Relaxed structures: amorphous Sc0.6Al0.4O0.91N0.39 on GaN

The learned potential PET-MAD made the insulator by melting and quenching. DFT then relaxed each cell, the stacks only partly.

A periodic stack with two interfaces, and hydrogen caps where the channel is cut (Al21Ga120H18N143O54Sc32), relaxed in r2SCAN:
388
Lattice="9.5674 5.5237 0 -9.5674 5.5237 0 0 0 46.4659" pbc="T T T"
Ga -1.591 2.762 -0.002
Ga -1.569 8.333 0.033
Ga 3.178 5.509 0.064
Ga -3.206 5.559 0.091
Ga -4.785 8.282 0.058
N 0 1.83 0.636
N -7.976 4.612 0.592
N -1.585 4.622 0.602
N 1.578 4.601 0.646
N 4.793 4.612 0.631
N 7.971 4.654 0.637
N -6.374 7.352 0.641
N 3.197 7.384 0.594
N -3.167 1.83 0.668
N -4.792 4.603 0.666
N -3.175 7.407 0.698
N 0.015 7.378 0.657
Ga -0.001 1.837 2.578
Ga -7.975 4.607 2.567
Ga -4.79 4.601 2.599
Ga -1.588 4.604 2.577
Ga 1.588 4.6 2.589
Ga 4.792 4.606 2.591
Ga 7.972 4.617 2.581
Ga -6.38 7.361 2.588
Ga -3.186 7.374 2.618
Ga 0.004 7.365 2.595
Ga 3.191 7.374 2.571
Ga 6.382 7.361 2.593
N 0 0 3.237
N -4.784 2.762 3.237
N -1.595 2.762 3.237
N 1.595 2.762 3.237
N 4.784 2.762 3.237
N -6.378 5.524 3.237
N -3.189 5.524 3.237
N 0 5.524 3.237
N 3.189 5.524 3.237
N 6.378 5.524 3.237
N -1.595 8.286 3.237
N 1.595 8.286 3.237
Ga 0 0 5.194
Ga -4.784 2.762 5.194
Ga -1.595 2.762 5.194
Ga 1.595 2.762 5.194
Ga 4.784 2.762 5.194
Ga -6.378 5.524 5.194
Ga -3.189 5.524 5.194
Ga 0 5.524 5.194
Ga 3.189 5.524 5.194
Ga 6.378 5.524 5.194
Ga -1.595 8.286 5.194
Ga 1.595 8.286 5.194
N -3.189 1.841 5.835
N 0 1.841 5.835
N 3.189 1.841 5.835
N -7.973 4.603 5.835
N -4.784 4.603 5.835
N -1.595 4.603 5.835
N 1.595 4.603 5.835
N 4.784 4.603 5.835
N 7.973 4.603 5.835
N -3.189 7.365 5.835
N 0 7.365 5.835
N 3.189 7.365 5.835
Ga -3.189 1.841 7.792
Ga 0 1.841 7.792
Ga 3.189 1.841 7.792
Ga -7.973 4.603 7.792
Ga -4.784 4.603 7.792
Ga -1.595 4.603 7.792
Ga 1.595 4.603 7.792
Ga 4.784 4.603 7.792
Ga 7.973 4.603 7.792
Ga -3.189 7.365 7.792
Ga 0 7.365 7.792
Ga 3.189 7.365 7.792
N 0 0 8.432
N -4.784 2.762 8.432
N -1.595 2.762 8.432
N 1.595 2.762 8.432
N 4.784 2.762 8.432
N -6.378 5.524 8.432
N -3.189 5.524 8.432
N 0 5.524 8.432
N 3.189 5.524 8.432
N 6.378 5.524 8.432
N -1.595 8.286 8.432
N 1.595 8.286 8.432
Ga 0 0 10.389
Ga -4.784 2.762 10.389
Ga -1.595 2.762 10.389
Ga 1.595 2.762 10.389
Ga 4.784 2.762 10.389
Ga -6.378 5.524 10.389
Ga -3.189 5.524 10.389
Ga 0 5.524 10.389
Ga 3.189 5.524 10.389
Ga 6.378 5.524 10.389
Ga -1.595 8.286 10.389
Ga 1.595 8.286 10.389
N -3.189 1.841 11.029
N 0 1.841 11.029
N 3.189 1.841 11.029
N -7.973 4.603 11.029
N -4.784 4.603 11.029
N -1.595 4.603 11.029
N 1.595 4.603 11.029
N 4.784 4.603 11.029
N 7.973 4.603 11.029
N -3.189 7.365 11.029
N 0 7.365 11.029
N 3.189 7.365 11.029
H -3.189 1.841 12.049
H 0 1.841 12.049
H 3.189 1.841 12.049
H -7.973 4.603 12.049
H -1.595 4.603 12.049
H 4.784 4.603 12.049
H -3.189 7.365 12.049
H 0 7.365 12.049
H 3.189 7.365 12.049
H -3.189 1.841 16.009
H 0 1.841 16.009
H 3.189 1.841 16.009
H -7.973 4.603 16.009
H -1.595 4.603 16.009
H 4.784 4.603 16.009
H -3.189 7.365 16.009
H 0 7.365 16.009
H 3.189 7.365 16.009
N -3.189 1.841 17.029
N 0 1.841 17.029
N 3.189 1.841 17.029
N -7.973 4.603 17.029
N -4.784 4.603 17.029
N -1.595 4.603 17.029
N 1.595 4.603 17.029
N 4.784 4.603 17.029
N 7.973 4.603 17.029
N -3.189 7.365 17.029
N 0 7.365 17.029
N 3.189 7.365 17.029
Ga 0 0 17.669
Ga -4.784 2.762 17.669
Ga -1.595 2.762 17.669
Ga 1.595 2.762 17.669
Ga 4.784 2.762 17.669
Ga -6.378 5.524 17.669
Ga -3.189 5.524 17.669
Ga 0 5.524 17.669
Ga 3.189 5.524 17.669
Ga 6.378 5.524 17.669
Ga -1.595 8.286 17.669
Ga 1.595 8.286 17.669
N 0 0 19.626
N -4.784 2.762 19.626
N -1.595 2.762 19.626
N 1.595 2.762 19.626
N 4.784 2.762 19.626
N -6.378 5.524 19.626
N -3.189 5.524 19.626
N 0 5.524 19.626
N 3.189 5.524 19.626
N 6.378 5.524 19.626
N -1.595 8.286 19.626
N 1.595 8.286 19.626
Ga -3.189 1.841 20.266
Ga 0 1.841 20.266
Ga 3.189 1.841 20.266
Ga -7.973 4.603 20.266
Ga -4.784 4.603 20.266
Ga -1.595 4.603 20.266
Ga 1.595 4.603 20.266
Ga 4.784 4.603 20.266
Ga 7.973 4.603 20.266
Ga -3.189 7.365 20.266
Ga 0 7.365 20.266
Ga 3.189 7.365 20.266
N -3.189 1.841 22.223
N 0 1.841 22.223
N 3.189 1.841 22.223
N -7.973 4.603 22.223
N -4.784 4.603 22.223
N -1.595 4.603 22.223
N 1.595 4.603 22.223
N 4.784 4.603 22.223
N 7.973 4.603 22.223
N -3.189 7.365 22.223
N 0 7.365 22.223
N 3.189 7.365 22.223
Ga 0 0 22.863
Ga -4.784 2.762 22.863
Ga -1.595 2.762 22.863
Ga 1.595 2.762 22.863
Ga 4.784 2.762 22.863
Ga -6.378 5.524 22.863
Ga -3.189 5.524 22.863
Ga 0 5.524 22.863
Ga 3.189 5.524 22.863
Ga 6.378 5.524 22.863
Ga -1.595 8.286 22.863
Ga 1.595 8.286 22.863
N 0 0 24.82
N -4.784 2.762 24.82
N -1.595 2.762 24.82
N 1.595 2.762 24.82
N 4.784 2.762 24.82
N -6.378 5.524 24.82
N -3.189 5.524 24.82
N 0 5.524 24.82
N 3.189 5.524 24.82
N 6.378 5.524 24.82
N -1.595 8.286 24.82
N 1.595 8.286 24.82
Ga 4.779 4.602 25.449
Ga -3.188 1.848 25.461
Ga -0.007 1.839 25.467
Ga -7.968 4.614 25.485
Ga -4.795 4.602 25.496
Ga -1.597 4.605 25.452
Ga 1.599 4.605 25.454
Ga -6.384 7.357 25.459
Ga -3.179 7.359 25.477
Ga -0.005 7.365 25.457
Ga 3.194 7.365 25.468
Ga -1.59 10.12 25.461
N -3.187 1.846 27.416
N -0.022 1.824 27.408
N -1.603 4.62 27.381
N 1.606 4.604 27.39
N 4.785 4.581 27.388
N -6.397 7.341 27.409
N -3.173 7.333 27.44
N -0.006 7.36 27.405
N 3.198 7.375 27.415
N -1.595 10.099 27.411
N -7.967 4.627 27.463
N -4.831 4.59 27.489
Ga 1.577 2.761 28.008
Ga 0.012 5.51 27.987
Ga 6.377 5.504 27.96
Ga -4.787 8.253 27.978
Ga 1.579 8.286 27.996
Ga -1.583 2.799 28.073
Ga -3.208 5.492 28.083
Ga 3.2 5.517 28.094
Ga 9.54 5.512 28.074
Ga -1.589 8.268 28.112
Ga 4.794 8.255 28.085
Ga -6.398 5.558 28.168
O 1.452 2.787 29.832
O 6.401 5.576 29.844
O -4.865 8.21 29.8
O -3.23 5.17 29.905
O -0.109 5.433 29.865
O -1.406 8.343 29.947
O 1.618 8.261 29.855
O -0.038 10.995 29.938
N -1.676 2.892 29.964
N 3.229 5.622 29.955
O 4.85 8.022 30.047
O -6.377 5.704 30.151
Al -2.998 1.739 30.551
Al -1.639 4.684 30.585
Al 2.998 7.348 30.602
Sc 4.73 4.427 30.856
Sc -0.017 1.922 30.967
Sc 1.751 4.432 31.044
Sc -0.19 7.181 31.13
Al -5.717 7.26 31.065
Sc -1.767 10.015 31.201
Sc 1.44 10.124 31.192
Sc -4.764 4.539 31.287
O 3.073 8.883 31.898
N 3.332 3.332 32.01
O -1.494 5.818 31.975
O 1.837 6.609 31.97
O 6.209 3.855 32.119
N 7.443 6.66 32.09
O 0.817 0.551 32.299
O 0.426 3.447 32.272
N -4.597 6.357 32.312
O -0.131 8.922 32.276
O -3.488 3.709 32.723
O 4.513 6.879 33.103
Al 2.908 7.536 33.123
Al 6.174 7.454 33.345
Sc -2.982 5.579 33.413
Sc -4.55 8.304 33.443
Sc -0.71 0.983 33.678
Sc 1.718 3.362 33.951
Sc 0.066 8.433 34.325
O 2.012 7.847 34.584
O 3.523 3.165 34.74
O 0.643 1.915 34.809
N -2.459 1.579 34.893
N -1.015 6.851 35.045
O -0.298 10.366 35.013
O 1.284 4.966 35.163
O -3.82 6.257 35.195
N -3.338 9.045 35.2
Al -0.249 5.413 35.939
Al -2.595 7.444 35.856
Al 0.691 0.575 36.009
Al 4.53 3.789 36.042
Sc 7.184 5.173 35.977
Sc 2.494 6.444 36.118
O 4.203 5.519 36.41
Al -1.911 2.394 36.455
O -1.148 4.002 36.59
Sc -5.335 6.142 36.726
O -0.775 0.976 36.934
N -7.333 6.126 36.854
N 4.227 2.626 37.432
O -2.388 7.42 37.591
O 0.423 5.613 37.677
O 6.477 5.003 37.809
N 2.556 7.434 37.87
Sc 2.212 2.236 38.049
N -2.848 2.255 38.039
O -5.207 4.676 38.145
Sc 4.935 6.458 38.32
Al -0.559 4.205 38.416
Sc 5.628 3.426 38.716
Al 3.177 8.913 38.773
Sc -1.143 1.108 38.928
Al 1.288 6.601 38.941
N 0.326 2.741 39.072
Sc -3.566 3.823 39.052
Al -1.733 6.866 39.133
N -1.779 5.038 39.549
O 4.545 4.919 39.645
O -0.097 7.628 39.571
N 4.526 8.087 39.731
O 2.863 1.77 39.849
O -0.772 10.518 39.838
O 1.967 9.636 39.895
O -3.058 7.679 40.009
O 1.842 5.527 40.229
Al 0.257 9.253 40.369
Sc 1.488 2.87 40.914
Sc -6.554 5.664 40.886
Al 3.42 5.25 40.984
Al 4.661 8.077 41.498
Al -3.412 7.346 41.633
Sc -1.676 4.603 41.692
N -3.339 3.413 42.146
O -4.911 6.413 42.097
N 3.046 3.804 42.239
N -7.903 6.442 42.225
N 4.213 6.422 42.242
O 0.068 9.101 42.21
O 0.075 3.608 42.282
O -6.174 3.69 42.41
N -2.061 6.483 42.535
O 7.779 6.51 42.612
O -3.36 8.886 42.589
Sc 7.857 4.629 43.295
Sc 4.687 4.635 43.411
Sc 1.608 10.106 43.413
Sc -0.061 1.794 43.452
Sc 3.165 1.867 43.478
Sc -4.519 4.628 43.498
Sc -0.353 7.353 43.477
Al -2.971 2.025 43.602
Sc 1.51 4.451 43.64
Sc 3.362 7.427 43.855
Al -3.092 7.467 44.069
O -6.376 5.487 44.545
O 6.307 5.577 44.514
O 1.578 8.293 44.531
O 0.002 10.952 44.502
O -1.594 2.591 44.639
N 1.574 2.699 44.569
N -4.519 2.754 44.565
O 0.211 5.734 44.576
O -4.726 8.248 44.632
N -1.617 8.39 44.639
O 3.173 5.486 44.652
O -3.47 5.85 44.767
Ga -0.009 0.007 46.414
Ga 1.589 2.747 46.435
Ga -4.71 2.774 46.439
Ga -6.36 5.521 46.433
Ga 6.377 5.545 46.411
Ga 0.009 5.556 46.429
Ga 1.576 8.291 46.444

A periodic stack with two interfaces, and hydrogen caps where the channel is cut (Al21Ga120H18N143O54Sc32), relaxed in r2SCAN:
388
Lattice="9.5674 5.5237 0 -9.5674 5.5237 0 0 0 46.3869" pbc="T T T"
Ga 1.578 2.709 0.022
Ga -6.409 5.483 0.039
Ga -3.252 5.536 0.011
Ga -1.647 2.76 0.105
Ga 3.228 5.525 0.055
Ga 9.491 5.504 0.068
Ga -0.025 5.508 0.311
N 1.586 4.579 0.608
N 4.797 4.56 0.645
N 6.376 7.295 0.632
N -3.252 7.367 0.595
N -0.033 7.37 0.563
N -1.634 10.046 0.639
N 1.537 10.105 0.644
N -0.031 1.85 0.679
N 3.165 1.827 0.652
N -4.802 4.584 0.65
N -1.642 4.619 0.682
N 3.213 7.362 0.66
Ga -0.002 1.841 2.616
Ga -4.789 4.594 2.585
Ga -1.619 4.599 2.649
Ga 1.614 4.591 2.622
Ga 4.799 4.591 2.574
Ga 7.957 4.593 2.578
Ga 6.364 7.344 2.575
Ga -6.368 7.365 2.588
Ga -3.203 7.374 2.557
Ga -0.007 7.397 2.591
Ga 3.202 7.373 2.584
Ga 1.588 10.127 2.59
N 0 0 3.237
N -4.784 2.762 3.237
N -1.595 2.762 3.237
N 1.595 2.762 3.237
N 4.784 2.762 3.237
N -6.378 5.524 3.237
N -3.189 5.524 3.237
N 0 5.524 3.237
N 3.189 5.524 3.237
N 6.378 5.524 3.237
N -1.595 8.286 3.237
N 1.595 8.286 3.237
Ga 0 0 5.194
Ga -4.784 2.762 5.194
Ga -1.595 2.762 5.194
Ga 1.595 2.762 5.194
Ga 4.784 2.762 5.194
Ga -6.378 5.524 5.194
Ga -3.189 5.524 5.194
Ga 0 5.524 5.194
Ga 3.189 5.524 5.194
Ga 6.378 5.524 5.194
Ga -1.595 8.286 5.194
Ga 1.595 8.286 5.194
N -3.189 1.841 5.835
N 0 1.841 5.835
N 3.189 1.841 5.835
N -7.973 4.603 5.835
N -4.784 4.603 5.835
N -1.595 4.603 5.835
N 1.595 4.603 5.835
N 4.784 4.603 5.835
N 7.973 4.603 5.835
N -3.189 7.365 5.835
N 0 7.365 5.835
N 3.189 7.365 5.835
Ga -3.189 1.841 7.792
Ga 0 1.841 7.792
Ga 3.189 1.841 7.792
Ga -7.973 4.603 7.792
Ga -4.784 4.603 7.792
Ga -1.595 4.603 7.792
Ga 1.595 4.603 7.792
Ga 4.784 4.603 7.792
Ga 7.973 4.603 7.792
Ga -3.189 7.365 7.792
Ga 0 7.365 7.792
Ga 3.189 7.365 7.792
N 0 0 8.432
N -4.784 2.762 8.432
N -1.595 2.762 8.432
N 1.595 2.762 8.432
N 4.784 2.762 8.432
N -6.378 5.524 8.432
N -3.189 5.524 8.432
N 0 5.524 8.432
N 3.189 5.524 8.432
N 6.378 5.524 8.432
N -1.595 8.286 8.432
N 1.595 8.286 8.432
Ga 0 0 10.389
Ga -4.784 2.762 10.389
Ga -1.595 2.762 10.389
Ga 1.595 2.762 10.389
Ga 4.784 2.762 10.389
Ga -6.378 5.524 10.389
Ga -3.189 5.524 10.389
Ga 0 5.524 10.389
Ga 3.189 5.524 10.389
Ga 6.378 5.524 10.389
Ga -1.595 8.286 10.389
Ga 1.595 8.286 10.389
N -3.189 1.841 11.029
N 0 1.841 11.029
N 3.189 1.841 11.029
N -7.973 4.603 11.029
N -4.784 4.603 11.029
N -1.595 4.603 11.029
N 1.595 4.603 11.029
N 4.784 4.603 11.029
N 7.973 4.603 11.029
N -3.189 7.365 11.029
N 0 7.365 11.029
N 3.189 7.365 11.029
H -3.189 1.841 12.049
H 0 1.841 12.049
H 3.189 1.841 12.049
H -7.973 4.603 12.049
H -1.595 4.603 12.049
H 4.784 4.603 12.049
H -3.189 7.365 12.049
H 0 7.365 12.049
H 3.189 7.365 12.049
H -3.189 1.841 16.009
H 0 1.841 16.009
H 3.189 1.841 16.009
H -7.973 4.603 16.009
H -1.595 4.603 16.009
H 4.784 4.603 16.009
H -3.189 7.365 16.009
H 0 7.365 16.009
H 3.189 7.365 16.009
N -3.189 1.841 17.029
N 0 1.841 17.029
N 3.189 1.841 17.029
N -7.973 4.603 17.029
N -4.784 4.603 17.029
N -1.595 4.603 17.029
N 1.595 4.603 17.029
N 4.784 4.603 17.029
N 7.973 4.603 17.029
N -3.189 7.365 17.029
N 0 7.365 17.029
N 3.189 7.365 17.029
Ga 0 0 17.669
Ga -4.784 2.762 17.669
Ga -1.595 2.762 17.669
Ga 1.595 2.762 17.669
Ga 4.784 2.762 17.669
Ga -6.378 5.524 17.669
Ga -3.189 5.524 17.669
Ga 0 5.524 17.669
Ga 3.189 5.524 17.669
Ga 6.378 5.524 17.669
Ga -1.595 8.286 17.669
Ga 1.595 8.286 17.669
N 0 0 19.626
N -4.784 2.762 19.626
N -1.595 2.762 19.626
N 1.595 2.762 19.626
N 4.784 2.762 19.626
N -6.378 5.524 19.626
N -3.189 5.524 19.626
N 0 5.524 19.626
N 3.189 5.524 19.626
N 6.378 5.524 19.626
N -1.595 8.286 19.626
N 1.595 8.286 19.626
Ga -3.189 1.841 20.266
Ga 0 1.841 20.266
Ga 3.189 1.841 20.266
Ga -7.973 4.603 20.266
Ga -4.784 4.603 20.266
Ga -1.595 4.603 20.266
Ga 1.595 4.603 20.266
Ga 4.784 4.603 20.266
Ga 7.973 4.603 20.266
Ga -3.189 7.365 20.266
Ga 0 7.365 20.266
Ga 3.189 7.365 20.266
N -3.189 1.841 22.223
N 0 1.841 22.223
N 3.189 1.841 22.223
N -7.973 4.603 22.223
N -4.784 4.603 22.223
N -1.595 4.603 22.223
N 1.595 4.603 22.223
N 4.784 4.603 22.223
N 7.973 4.603 22.223
N -3.189 7.365 22.223
N 0 7.365 22.223
N 3.189 7.365 22.223
Ga 0 0 22.863
Ga -4.784 2.762 22.863
Ga -1.595 2.762 22.863
Ga 1.595 2.762 22.863
Ga 4.784 2.762 22.863
Ga -6.378 5.524 22.863
Ga -3.189 5.524 22.863
Ga 0 5.524 22.863
Ga 3.189 5.524 22.863
Ga 6.378 5.524 22.863
Ga -1.595 8.286 22.863
Ga 1.595 8.286 22.863
N 0 0 24.82
N -4.784 2.762 24.82
N -1.595 2.762 24.82
N 1.595 2.762 24.82
N 4.784 2.762 24.82
N -6.378 5.524 24.82
N -3.189 5.524 24.82
N 0 5.524 24.82
N 3.189 5.524 24.82
N 6.378 5.524 24.82
N -1.595 8.286 24.82
N 1.595 8.286 24.82
Ga -3.189 1.842 25.47
Ga 0.005 1.849 25.465
Ga -7.965 4.608 25.471
Ga -4.783 4.602 25.477
Ga -1.589 4.608 25.463
Ga 1.602 4.605 25.472
Ga 4.782 4.605 25.483
Ga 7.968 4.607 25.474
Ga -6.373 7.366 25.47
Ga -3.188 7.375 25.477
Ga 0 7.371 25.455
Ga 3.194 7.361 25.488
N -3.174 1.855 27.388
N 0.038 1.871 27.397
N -7.946 4.62 27.426
N -4.754 4.62 27.416
N 1.626 4.635 27.419
N 4.782 4.612 27.439
N 7.976 4.621 27.423
N -1.549 4.661 27.407
N -6.339 7.38 27.398
N -3.162 7.413 27.448
N 0.014 7.405 27.402
N 3.199 7.361 27.462
Ga 0.009 0.034 27.99
Ga -1.58 2.791 28.039
Ga -3.162 5.554 28.015
Ga 0.057 5.574 28.023
Ga 1.606 8.306 28.03
Ga -4.744 2.774 28.107
Ga 1.646 2.781 28.088
Ga 4.789 2.775 28.072
Ga 3.21 5.516 28.104
Ga -6.341 5.558 28.105
Ga 6.376 5.556 28.117
Ga -1.556 8.322 28.07
O -0.001 0.027 29.86
N -1.568 2.888 29.893
N 1.793 2.872 29.94
O -3.107 5.659 29.883
O 0.225 5.765 29.914
O 1.513 8.257 29.937
O 4.849 2.834 29.987
N 6.274 5.484 29.987
N -6.312 5.61 29.982
O -1.371 8.3 29.984
N 4.776 8.269 29.986
O 3.233 5.409 30.098
Sc 0.093 2.032 30.829
Sc -1.405 4.716 30.806
Sc -3.107 1.842 30.856
Al 4.919 4.454 30.86
Sc -7.956 4.705 30.895
Sc -4.736 4.658 30.881
Al 0.069 7.438 30.928
Al 1.739 4.421 30.954
Sc 3.226 7.392 30.966
Sc 7.977 4.67 31.05
Sc -6.408 7.34 31.133
Sc -3.106 7.483 31.177
O 1.512 0.905 32.025
N 0.15 3.961 32.035
O -1.336 6.618 32.014
O -1.357 1.188 32.139
O 3.215 3.836 32.08
O 1.437 6.848 32.127
O 3.212 9.113 32.143
N 6.287 3.87 32.15
O -4.342 6.248 32.189
O -3.062 3.919 32.317
N 0.065 9.398 32.328
O 5.179 6.653 32.514
Sc 0.228 5.637 33.404
Sc 0.102 0.238 33.497
Sc -1.328 2.942 33.516
Al 5.983 5.201 33.468
Al -3.075 5.542 33.5
Sc 1.601 8.581 33.495
Sc -4.528 2.903 33.639
Al 3.083 3.711 33.888
Sc -1.663 8.595 34.107
O -1.473 4.859 34.275
O -3.091 7.166 34.289
O 4.512 4.745 34.419
N 7.605 5.115 34.425
O 3.151 2.1 34.614
N 1.753 4.83 34.62
O 0.186 7.481 34.589
O -4.324 4.814 34.701
O 3.28 8.026 34.693
N 0.079 1.966 34.788
O -7.912 4.997 34.804
N -3.004 2.441 34.91
Sc 3.233 6.061 35.271
Sc -4.734 6.892 35.403
Sc -1.718 1.056 35.887
Al 1.548 1.121 35.863
Sc 0.525 3.743 35.95
Al -3.307 3.905 36.038
Sc -6.613 3.982 36.162
O -1.554 8.466 36.266
Al -0.015 7.622 36.373
O -6.206 5.987 36.866
O -3.007 5.348 37.01
O -4.607 8.206 36.993
O 0.19 0.421 37.09
O -1.191 3.239 37.077
N 1.397 8.592 37.076
N 1.725 2.655 37.236
O -4.719 3.409 37.203
O 3.37 6.304 37.182
Sc 6.637 3.844 37.391
O 6.547 5.871 37.358
O 0.144 6.171 37.472
Al 3.414 2.192 37.826
Sc 5.004 7.042 38.004
Sc -1.442 5.106 38.307
Sc 0.044 2.096 38.393
Sc 1.931 7.117 38.429
Sc -4.525 5.447 38.498
Sc 0.356 9.921 38.51
O -1.546 9.189 38.918
N -5.493 7.226 39.466
O -0.8 3.586 39.623
N -2.785 6.01 39.635
N 3.787 7.035 39.719
O 1.692 8.85 39.667
O 5.539 4.444 39.761
N -0.226 0.574 39.922
Sc -3.635 7.908 40.344
N -5.138 4.576 40.35
Sc 7.521 4.972 40.364
Al 3.288 8.668 40.461
O 6.475 6.746 40.615
Al 4.868 5.879 40.656
Sc -1.67 2.564 40.999
Al -5.832 6.236 40.995
Al -3.514 5.164 41.113
Al 0.547 0.569 41.568
N -4.166 6.689 42.014
O -2.573 9.395 42.01
O -2.688 3.97 42.154
N -7.268 6.299 42.153
O 2.908 8.529 42.185
O 4.411 5.58 42.336
O -0.396 1.869 42.38
O -0.017 10.133 42.536
Sc 1.904 9.816 43.285
Sc 3.613 7.271 43.549
Al -1.646 9.829 43.47
Al -3.504 7.197 43.648
Al -6.645 7.123 43.732
Al 4.764 4.567 43.752
Al -3.054 3.82 43.873
Al -0.255 1.9 44.082
N 4.519 2.686 44.287
N -4.472 2.817 44.424
O 6.381 5.042 44.441
O -1.95 8.196 44.376
O -3.132 5.567 44.522
O 1.426 2.396 44.55
O -1.516 3.046 44.636
O -6.6 5.577 44.62
O 1.913 8.229 44.568
O 3.49 5.478 44.652
O 9.003 5.767 44.689
Ga -4.756 2.749 46.256
Ga 4.702 2.758 46.253
Ga 6.383 5.465 46.282
Ga -1.68 8.247 46.26
Ga 1.636 8.266 46.357
